Relaxed point defects in La3Ni2Cu3 (Cmcm)

Each is one defect in a periodic cell, named by the atoms that it adds and removes. Nearby atoms may have rearranged, and its site needn't be the most stable one. Unless it was free, the lattice is the bulk crystal's, which may come from another functional.

One interstitial P atom (Cu30La30Ni20P), relaxed in r2SCAN with the lattice free:
81
Lattice="0 10.6647 0 -10.1503 -5.3323 0 0 0 15.7285" pbc="T T T"
Cu -4.047 0.912 0.846
Cu -2.037 6.244 0.846
Cu -10.112 -4.38 0.854
Cu -8.117 0.914 0.857
Cu -6.122 6.285 0.854
La -8.117 3.932 1.169
La -4.054 3.941 1.362
La -2.03 9.273 1.362
La -10.123 -1.372 1.466
La -6.112 -1.372 1.466
Ni -6.065 1.808 1.847
Ni -2.036 1.896 1.837
Ni -0.019 7.14 1.847
Ni -4.048 7.228 1.837
Ni -8.117 -3.456 2.04
P -8.117 -2.026 3.926
Cu -3.921 -2.01 3.926
La -8.117 1.135 3.926
La -4.041 1.094 3.926
La -0.108 1.109 3.926
Cu -5.993 3.261 3.926
Cu -2.162 3.322 3.926
Cu -8.117 4.415 3.926
La -5.976 6.441 3.926
La -2.042 6.427 3.926
Cu -0.091 8.594 3.926
Ni -8.117 -3.456 5.812
Ni -6.065 1.808 6.004
Ni -2.036 1.896 6.014
Ni -0.019 7.14 6.004
Ni -4.048 7.228 6.014
La -10.123 -1.372 6.385
La -6.112 -1.372 6.385
La -4.054 3.941 6.49
La -2.03 9.273 6.49
La -8.117 3.932 6.683
Cu -10.112 -4.38 6.997
Cu -8.117 0.914 6.995
Cu -4.047 0.912 7.005
Cu -2.037 6.244 7.005
Cu -6.122 6.285 6.997
Cu -4.071 -0.863 8.701
Cu -8.117 -0.844 8.7
Cu -2.012 4.469 8.701
Cu -6.055 4.511 8.761
Cu -0.029 9.843 8.761
La -8.117 -3.827 9.23
La -2.017 1.473 9.246
La -4.066 6.806 9.246
La -6.072 1.45 9.264
La -0.012 6.782 9.264
Ni -10.139 -1.767 9.709
Ni -6.096 -1.767 9.709
Ni -4.032 3.547 9.726
Ni -8.117 3.571 9.746
Ni -2.052 8.879 9.726
Cu -10.145 -3.161 11.79
Cu -6.089 -3.161 11.79
La -8.117 -0.981 11.79
La -4.055 -0.993 11.79
Cu -8.117 2.141 11.79
Cu -4.045 2.14 11.79
La -6.075 4.345 11.79
La -2.029 4.34 11.79
Cu -2.039 7.472 11.79
La -0.009 9.678 11.79
Ni -8.117 3.571 13.834
Ni -10.139 -1.767 13.871
Ni -6.096 -1.767 13.871
Ni -4.032 3.547 13.854
Ni -2.052 8.879 13.854
La -8.117 -3.827 14.35
La -6.072 1.45 14.316
La -2.018 1.473 14.334
La -4.066 6.806 14.334
La -0.012 6.782 14.316
Cu -6.055 4.511 14.819
Cu -0.029 9.843 14.819
Cu -4.071 -0.863 14.879
Cu -8.117 -0.844 14.88
Cu -2.012 4.469 14.879
